Relaxed crystal structures

LaZr4Se8 (R-3m), relaxed in r2SCAN:
{"group": "R-3m", "cell": {"a": 7.592, "c": 21.245}, "sites": [["La", "3a", 0, 0, 0], ["Zr", "3b", 0, 0, 0.5], ["Zr", "9d", 0.5, 0, 0.5], ["Se", "6c", 0, 0, 0.2406], ["Se", "18h", 0.1627, 0.8373, 0.5765]]}

Zr2Se3 (C2/m), relaxed in r2SCAN:
{"group": "C2/m", "cell": {"a": 6.541, "b": 11.31, "c": 6.65, "beta": 109.07}, "sites": [["Zr", "2a", 0, 0, 0], ["Zr", "2d", 0, 0.5, 0.5], ["Zr", "4g", 0, 0.3275, 0], ["Se", "4i", 0.2443, 0, 0.7473], ["Se", "8j", 0.2498, 0.3301, 0.7366]]}

Zr3PSe3 (P21/m), relaxed in r2SCAN:
{"group": "P2_1/m", "cell": {"a": 7.681, "b": 3.811, "c": 10.665, "beta": 90.27}, "sites": [["Zr", "2e", 0.1044, 0.25, 0.1204], ["Zr", "2e", 0.1208, 0.25, 0.6362], ["Zr", "2e", 0.6594, 0.25, 0.1282], ["P", "2e", 0.1201, 0.25, 0.8768], ["Se", "2e", 0.137, 0.25, 0.3769], ["Se", "2e", 0.6186, 0.25, 0.87], ["Se", "2e", 0.6336, 0.25, 0.3765]]}

CuZr4Se8 (F-43m), relaxed in r2SCAN:
{"group": "F-43m", "cell": {"a": 10.876}, "sites": [["Cu", "4a", 0, 0, 0], ["Zr", "16e", 0.378, 0.378, 0.378], ["Se", "16e", 0.1271, 0.1271, 0.1271], ["Se", "16e", 0.6245, 0.6245, 0.6245]]}

Zr2SiAsSe2 (P-4m2), relaxed in r2SCAN:
{"group": "P-4m2", "cell": {"a": 3.618, "c": 9.48}, "sites": [["Zr", "2g", 0, 0.5, 0.2229], ["Si", "1a", 0, 0, 0], ["As", "1b", 0.5, 0.5, 0], ["Se", "2g", 0, 0.5, 0.6552]]}

Zr3TaSe8 (R-3m), relaxed in r2SCAN:
{"group": "R-3m", "cell": {"a": 7.453, "c": 19.715}, "sites": [["Zr", "9d", 0.5, 0, 0.5], ["Ta", "3b", 0, 0, 0.5], ["Se", "6c", 0, 0, 0.248], ["Se", "18h", 0.1611, 0.8389, 0.5801]]}

InZr4Se8 (R-3m), relaxed in r2SCAN:
{"group": "R-3m", "cell": {"a": 7.576, "c": 23.023}, "sites": [["In", "3a", 0, 0, 0], ["Zr", "3b", 0, 0, 0.5], ["Zr", "9d", 0.5, 0, 0.5], ["Se", "6c", 0, 0, 0.235], ["Se", "18h", 0.1662, 0.8338, 0.5696]]}

Zr5Se8 (Cm), relaxed in r2SCAN:
{"group": "Cm", "cell": {"a": 26, "b": 3.749, "c": 6.493, "beta": 94.05}, "sites": [["Zr", "2a", 0, 0, 0], ["Zr", "2a", 0.1206, 0, 0.3791], ["Zr", "2a", 0.2534, 0, 0.7568], ["Zr", "2a", 0.5055, 0, 0.4961], ["Zr", "2a", 0.7533, 0, 0.2544], ["Se", "2a", 0.0691, 0, 0.7025], ["Se", "2a", 0.1886, 0, 0.067], ["Se", "2a", 0.3134, 0, 0.4399], ["Se", "2a", 0.4397, 0, 0.149], ["Se", "2a", 0.5698, 0, 0.1614], ["Se", "2a", 0.6872, 0, 0.5724], ["Se", "2a", 0.8142, 0, 0.9386], ["Se", "2a", 0.9417, 0, 0.6406]]}

Zr3NbSe8 (R-3m), relaxed in r2SCAN:
{"group": "R-3m", "cell": {"a": 7.483, "c": 19.76}, "sites": [["Zr", "9d", 0.5, 0, 0.5], ["Nb", "3b", 0, 0, 0.5], ["Se", "6c", 0, 0, 0.2473], ["Se", "18h", 0.1628, 0.8372, 0.5798]]}
